Relaxed surfaces of Y2Sc2SiSnO (P4/nmm)

Miller indices refer to the conventional cell with roughly a = 4.3 Å, c = 15.9 Å. A slab's termination, or an adsorbate's site, needn't be the most stable one. Unless it was free, the lattice is the bulk crystal's, which may come from another functional.

A (001) slab (2 O, 4 Sc, 2 Si, 2 Sn and 4 Y atoms), relaxed in RPBE:
14
Lattice="4.3296 0 0 0 4.3296 0 0 0 28.8825" pbc="T T F"
Y 1.082 1.082 8.016
Sn 3.247 3.247 8.256
O 1.082 1.082 10.4
Sc 3.247 1.082 10.662
Sc 1.082 3.247 10.662
Si 3.247 3.247 12.553
Y 1.082 1.082 13.315
Y 3.247 3.247 15.567
Si 1.082 1.082 16.33
Sc 3.247 1.082 18.221
Sc 1.082 3.247 18.221
O 3.247 3.247 18.482
Sn 1.082 1.082 20.626
Y 3.247 3.247 20.866

A (001) slab with N added as an adsorbate (1 N, 4 O, 8 Sc, 4 Si, 4 Sn and 8 Y atoms), relaxed in RPBE with the first 18 atoms held:
29
Lattice="4.3296 4.3296 0 -4.3296 4.3296 0 0 0 28.8825" pbc="T T F"
Y 1.082 1.082 6.765
Y 1.082 5.412 6.765
Sn -1.082 3.247 7.007
Sn 3.247 3.247 7.007
O 1.082 1.082 9.152
O 1.082 5.412 9.152
Sc -1.082 1.082 9.41
Sc -3.247 3.247 9.41
Sc 1.082 3.247 9.41
Sc -1.082 5.412 9.41
Si -1.082 3.247 11.299
Si 3.247 3.247 11.299
Y 1.082 1.082 12.067
Y 1.082 5.412 12.067
Y -1.082 3.247 14.316
Y 3.247 3.247 14.316
Si 1.082 1.082 15.083
Si 1.082 5.412 15.083
Sc -1.081 1.082 16.965
Sc -3.246 3.247 16.978
Sc -1.081 5.412 16.965
Sc 1.084 3.247 17.147
O -1.073 3.247 17.176
O 3.242 3.247 17.175
N 1.086 3.247 19.269
Sn -3.244 5.21 19.357
Sn 1.086 5.614 19.357
Y -0.992 3.247 19.763
Y 3.164 3.247 19.764

A (001) slab with N added as an adsorbate (1 N, 4 O, 8 Sc, 4 Si, 4 Sn and 8 Y atoms), relaxed in RPBE with the first 18 atoms held:
29
Lattice="4.3296 4.3296 0 -4.3296 4.3296 0 0 0 28.8825" pbc="T T F"
Y 1.082 1.082 6.765
Y 1.082 5.412 6.765
Sn -1.082 3.247 7.007
Sn 3.247 3.247 7.007
O 1.082 1.082 9.152
O 1.082 5.412 9.152
Sc -1.082 1.082 9.41
Sc -3.247 3.247 9.41
Sc 1.082 3.247 9.41
Sc -1.082 5.412 9.41
Si -1.082 3.247 11.299
Si 3.247 3.247 11.299
Y 1.082 1.082 12.067
Y 1.082 5.412 12.067
Y -1.082 3.247 14.316
Y 3.247 3.247 14.316
Si 1.082 1.082 15.083
Si 1.082 5.412 15.083
O -1.071 3.24 16.918
O -1.071 7.584 16.918
Sc -3.24 3.244 17.043
Sc 1.089 3.25 17.043
Sc -1.116 5.412 16.967
Sc 3.242 5.412 17
Sn 0.883 5.412 19.17
Sn -3.136 5.412 19.312
Y -1.234 2.875 20.168
Y 3.095 3.619 20.168
N 2.256 5.412 20.959
